Relaxed structures from a DFT study of one Ag atom on free-standing pristine monolayer 1H-WSe2, at 6% biaxial tension

They can include metastable forms and reference structures, such as a clean host or a free molecule. Learned potentials proposed many of the starting structures, and made any amorphous part.

A slab (AgSe54W27, net moment 1 μB), relaxed in r2SCAN+rVV10:
82
Lattice="15.7371 9.0858 0 -15.7371 9.0858 0 0 0 17" pbc="T T F"
Se -1.749 1.014 6.135
Se 1.763 1.019 6.098
Se -7.003 4.042 6.091
Se -3.507 4.041 6.094
Se 0.008 4.042 6.093
Se 3.504 4.041 6.092
Se 6.999 4.041 6.092
Se -12.235 7.073 6.095
Se -8.743 7.068 6.086
Se -5.249 7.068 6.086
Se -1.749 7.06 6.09
Se 1.75 7.067 6.086
Se 5.243 7.067 6.086
Se 8.734 7.072 6.093
Se 12.234 7.064 6.135
Se -10.486 10.1 6.092
Se -6.995 10.094 6.087
Se -3.498 10.087 6.091
Se -0.002 10.088 6.091
Se 3.496 10.093 6.085
Se 6.987 10.1 6.091
Se 10.474 10.103 6.096
Se -5.245 13.115 6.095
Se -1.749 13.106 6.096
Se 1.747 13.114 6.092
Se 5.239 13.127 6.09
Se 0.003 16.15 6.135
W -3.531 2.038 7.702
W 0.031 2.041 7.703
W 3.509 2.026 7.697
W -1.747 5.046 7.691
W -8.749 5.053 7.688
W -5.255 5.056 7.689
W 1.755 5.055 7.69
W 5.248 5.052 7.689
W 8.743 5.051 7.693
W -13.958 8.095 7.704
W -10.481 8.079 7.69
W -6.996 8.076 7.686
W -3.5 8.07 7.688
W 0.001 8.071 7.687
W 3.496 8.076 7.685
W 6.983 8.079 7.689
W 10.455 8.094 7.703
W 13.987 8.076 7.718
W -8.738 11.106 7.689
W -5.25 11.094 7.69
W -1.75 11.09 7.696
W 1.751 11.095 7.689
W 5.239 11.106 7.687
W 8.729 11.113 7.696
W -3.498 14.096 7.703
W 0.002 14.094 7.702
W 3.493 14.132 7.691
Se 1.769 1.023 9.301
Se -1.751 1.086 9.291
Se -7.005 4.049 9.289
Se 3.505 4.048 9.29
Se 6.995 4.04 9.288
Se -3.512 4.06 9.291
Se 0.013 4.061 9.294
Se 12.173 7.03 9.292
Se -12.216 7.067 9.292
Se -8.739 7.068 9.288
Se -5.251 7.07 9.288
Se -1.749 7.064 9.286
Se 1.752 7.071 9.287
Se 5.239 7.069 9.288
Se 8.715 7.068 9.294
Se -10.479 10.098 9.291
Se -6.996 10.09 9.288
Se -3.502 10.081 9.29
Se 0.003 10.082 9.289
Se 3.498 10.09 9.287
Se 6.98 10.099 9.289
Se 10.467 10.109 9.299
Se -5.258 13.102 9.293
Se -1.749 13.097 9.3
Se 1.76 13.1 9.293
Se 5.242 13.125 9.287
Se 0.064 16.113 9.291
Ag 13.989 8.077 10.915

A slab (AgSe54W27, net moment 1 μB), relaxed in r2SCAN+rVV10:
82
Lattice="15.7371 9.0858 0 -15.7371 9.0858 0 0 0 17" pbc="T T F"
Se -1.769 1.022 6.022
Se 1.767 1.022 6.022
Se -7.003 4.043 6.012
Se -3.512 4.044 6.013
Se -0.001 4.048 6.004
Se 3.51 4.043 6.013
Se 7.001 4.043 6.012
Se -12.232 7.062 6.006
Se -8.745 7.071 6.01
Se -5.251 7.069 6.01
Se -1.752 7.064 6.011
Se 1.75 7.064 6.011
Se 5.249 7.069 6.01
Se 8.743 7.071 6.01
Se 12.23 7.062 6.007
Se -10.481 10.105 6.013
Se -6.991 10.099 6.011
Se -3.498 10.09 6.011
Se -0.001 10.086 6.012
Se 3.496 10.09 6.01
Se 6.989 10.098 6.01
Se 10.478 10.104 6.013
Se -5.242 13.123 6.012
Se -1.747 13.109 6.012
Se 1.744 13.109 6.012
Se 5.24 13.123 6.011
Se -0.001 16.129 6.024
W -3.53 2.037 7.619
W -0.001 2.039 7.599
W 3.527 2.037 7.62
W -1.752 5.047 7.61
W 1.75 5.047 7.61
W -8.749 5.052 7.609
W -5.256 5.056 7.612
W 5.254 5.056 7.612
W 8.747 5.052 7.61
W -13.975 8.069 7.598
W -10.489 8.08 7.61
W -6.996 8.08 7.609
W -3.501 8.073 7.609
W -0.001 8.071 7.61
W 3.499 8.073 7.609
W 6.994 8.08 7.609
W 10.487 8.08 7.61
W 13.973 8.069 7.598
W -8.733 11.11 7.612
W -5.243 11.103 7.61
W -1.751 11.093 7.612
W 1.749 11.093 7.612
W 5.241 11.103 7.609
W 8.731 11.11 7.612
W -3.493 14.129 7.61
W -0.001 14.094 7.62
W 3.491 14.129 7.61
Se -1.751 1.012 9.188
Se 1.749 1.011 9.187
Se -7.005 4.045 9.21
Se -0.001 4.045 9.207
Se 7.003 4.045 9.21
Se -3.511 4.055 9.21
Se 3.509 4.055 9.211
Se -12.236 7.064 9.204
Se -8.744 7.07 9.208
Se -5.252 7.072 9.21
Se -1.752 7.065 9.208
Se 1.75 7.065 9.208
Se 5.25 7.072 9.21
Se 8.741 7.07 9.208
Se 12.233 7.064 9.205
Se -10.471 10.098 9.211
Se -6.989 10.097 9.209
Se -3.5 10.088 9.21
Se -0.001 10.084 9.21
Se 3.498 10.088 9.209
Se 6.986 10.097 9.209
Se 10.469 10.098 9.211
Se -5.244 13.123 9.207
Se -1.757 13.104 9.213
Se 1.755 13.104 9.212
Se 5.241 13.123 9.206
Se -0.001 16.15 9.186
Ag -0.001 18.169 10.996

A slab (AgSe54W27, net moment 1 μB), relaxed in r2SCAN+rVV10:
82
Lattice="15.7371 9.0858 0 -15.7371 9.0858 0 0 0 17" pbc="T T F"
Se -6.981 4.03 6.092
Se -3.492 4.035 6.097
Se 0.019 4.03 6.136
Se 3.533 4.034 6.097
Se -8.728 7.058 6.092
Se -5.233 7.057 6.093
Se -1.738 7.058 6.093
Se 1.777 7.058 6.096
Se 5.274 7.058 6.092
Se 8.769 7.057 6.092
Se -13.964 10.081 6.136
Se -10.463 10.089 6.093
Se -6.973 10.084 6.087
Se -3.479 10.084 6.087
Se 0.02 10.077 6.092
Se 3.519 10.084 6.087
Se 7.013 10.084 6.087
Se 10.505 10.089 6.096
Se 14.005 10.08 6.136
Se -8.716 13.117 6.093
Se -5.225 13.11 6.087
Se -1.727 13.104 6.093
Se 1.768 13.103 6.092
Se 5.266 13.11 6.087
Se -3.476 16.13 6.093
Se 0.02 16.122 6.097
Se 3.516 16.131 6.096
W -3.509 2.026 7.703
W 0.02 2.007 7.721
W -5.239 5.042 7.697
W 5.278 5.044 7.697
W -1.761 5.058 7.703
W 1.801 5.054 7.703
W -10.472 8.067 7.693
W -6.978 8.069 7.689
W -3.484 8.072 7.691
W 0.018 8.062 7.693
W 3.526 8.073 7.691
W 7.019 8.069 7.689
W 10.515 8.063 7.693
W -12.184 11.109 7.703
W -8.713 11.095 7.69
W -5.226 11.093 7.687
W -1.73 11.087 7.689
W 1.771 11.086 7.689
W 5.266 11.093 7.687
W 8.751 11.095 7.691
W -6.968 14.122 7.689
W -3.48 14.111 7.69
W 0.021 14.106 7.697
W 3.521 14.109 7.691
W 7.008 14.122 7.689
W -1.731 17.11 7.703
W 1.769 17.113 7.704
Se -3.5 4.04 9.301
Se 3.541 4.038 9.301
Se 0.02 4.104 9.293
Se -8.725 7.056 9.288
Se -5.235 7.064 9.29
Se -1.743 7.077 9.295
Se 1.782 7.076 9.293
Se 5.276 7.065 9.291
Se 8.766 7.055 9.288
Se -13.901 10.045 9.292
Se 13.942 10.044 9.293
Se -10.445 10.084 9.295
Se -6.969 10.085 9.289
Se -3.481 10.087 9.289
Se 0.02 10.08 9.288
Se 3.521 10.087 9.289
Se 7.009 10.085 9.289
Se 10.486 10.084 9.293
Se -8.709 13.115 9.29
Se -5.227 13.106 9.289
Se -1.732 13.098 9.29
Se 1.773 13.098 9.291
Se 5.267 13.106 9.289
Se 8.749 13.115 9.291
Se -3.489 16.117 9.295
Se 0.02 16.114 9.301
Se 3.529 16.118 9.293
Ag 0.021 2.006 10.913

A slab (AgSe54W27, net moment 1 μB), relaxed in r2SCAN+rVV10:
82
Lattice="15.7371 9.0858 0 -15.7371 9.0858 0 0 0 17" pbc="T T F"
Se 3.5 4.345 6.808
Se -8.54 6.94 6.815
Se -0.44 15.885 6.814
Se 1.847 1.308 6.877
Se -3.46 3.994 6.897
Se 6.939 4.032 6.894
Se 0.003 4.145 6.895
Se -11.995 7.024 6.881
Se -5.207 7.005 6.893
Se 8.674 7.041 6.887
Se 12.057 6.975 6.891
Se -1.762 7.08 6.888
Se 1.717 7.184 6.89
Se 5.24 7.157 6.891
Se -3.59 10.024 6.885
Se 14.041 10.024 6.933
Se -10.582 10.07 6.941
Se -7.056 10.057 6.896
Se -0.056 10.111 6.898
Se 3.491 10.138 6.899
Se 7.023 10.09 6.888
Se 10.52 10.056 6.897
Se -1.957 12.964 6.866
Se -5.365 13.056 6.893
Se 1.701 13.105 6.928
Se 5.327 13.063 6.874
Se 8.808 13.053 6.895
W 0.021 2.156 8.5
W 3.483 2.519 8.499
W -5.201 4.99 8.5
W 8.661 5.026 8.5
W -1.752 5.081 8.5
W 1.757 5.197 8.499
W 5.235 5.153 8.499
W -10.137 7.862 8.499
W -6.949 8.014 8.499
W -3.512 8.037 8.5
W 10.397 8.032 8.5
W -0.043 8.119 8.5
W 3.483 8.147 8.5
W 6.985 8.101 8.5
W -12.484 9.016 8.499
W -5.327 11.04 8.5
W -1.875 11.02 8.5
W -8.789 11.1 8.499
W 1.713 11.102 8.5
W 5.287 11.093 8.5
W 8.78 11.056 8.5
W 12.277 11.062 8.5
W -0.279 13.93 8.502
W -3.643 14.032 8.5
W 3.625 14.013 8.5
W 7.079 14.075 8.5
Ag 1.538 16.002 8.506
W -1.95 17.023 8.502
Se 1.848 1.308 10.122
Se -3.46 3.995 10.103
Se 6.939 4.032 10.105
Se 0.004 4.145 10.105
Se -11.995 7.024 10.118
Se -5.207 7.005 10.106
Se 8.674 7.041 10.112
Se 12.055 6.974 10.11
Se -1.762 7.08 10.111
Se 1.718 7.184 10.109
Se 5.24 7.157 10.108
Se -3.59 10.024 10.114
Se 14.041 10.025 10.068
Se -10.582 10.07 10.057
Se -7.056 10.057 10.103
Se -0.056 10.111 10.102
Se 3.492 10.137 10.101
Se 7.023 10.09 10.111
Se 10.519 10.056 10.103
Se -1.958 12.963 10.135
Se -5.366 13.055 10.107
Se 1.701 13.104 10.073
Se 5.328 13.063 10.126
Se 8.808 13.053 10.104
Se 3.5 4.344 10.191
Se -8.541 6.94 10.184
Se -0.444 15.884 10.192
